Relaxed crystal structures

La2Co2O5 (Pnma), relaxed in r2SCAN+U:
{"group": "Pnma", "cell": {"a": 5.524, "b": 15.887, "c": 5.677}, "sites": [["La", "8d", 0.0303, 0.1125, 0.4862], ["Co", "4a", 0, 0, 0], ["Co", "4c", 0.0506, 0.25, 0.9469], ["O", "4c", 0.4069, 0.25, 0.8805], ["O", "8d", 0.0328, 0.6407, 0.9211], ["O", "8d", 0.2843, 0.0171, 0.7824]]}

LaCoO3 (R-3c), relaxed in r2SCANh:
{"group": "R-3c", "cell": {"a": 5.398, "c": 12.969}, "sites": [["La", "6a", 0, 0, 0.25], ["Co", "6b", 0, 0, 0], ["O", "18e", 0.5511, 0, 0.25]]}

CoTeO4 (P21/c), relaxed in r2SCAN+U:
{"group": "P2_1/c", "cell": {"a": 6.208, "b": 4.679, "c": 5.569, "beta": 123.72}, "sites": [["Co", "2a", 0, 0, 0], ["Te", "2b", 0.5, 0, 0], ["O", "4e", 0.1767, 0.3205, 0.3109], ["O", "4e", 0.6453, 0.2781, 0.3209]]}

CoOF (Pmn21), relaxed in r2SCAN+U:
{"group": "Pmn2_1", "cell": {"a": 3.049, "b": 4.523, "c": 4.556}, "sites": [["Co", "2a", 0, 0.2893, 0], ["O", "2a", 0, 0.5499, 0.2917], ["F", "2a", 0, 0.9565, 0.6945]]}

CoTiO3 (R3c), relaxed in r2SCAN:
{"group": "R3c", "cell": {"a": 5.058, "c": 13.771}, "sites": [["Co", "6a", 0, 0, 0.287], ["Ti", "6a", 0, 0, 0.0005], ["O", "18b", 0.0397, 0.3454, 0.0623]]}

CoRuO4 (I41md), relaxed in r2SCAN+U:
{"group": "I4_1md", "cell": {"a": 6.257, "c": 5.887}, "sites": [["Co", "4a", 0, 0, 0], ["Ru", "4a", 0, 0, 0.505], ["O", "8b", 0, 0.3038, 0.004], ["O", "8b", 0, 0.3061, 0.4969]]}

CoO (P63/mmc), relaxed in HSE06:
{"group": "P6_3/mmc", "cell": {"a": 2.938, "c": 5.149}, "sites": [["Co", "2a", 0, 0, 0], ["O", "2c", "1/3", "2/3", 0.25]]}
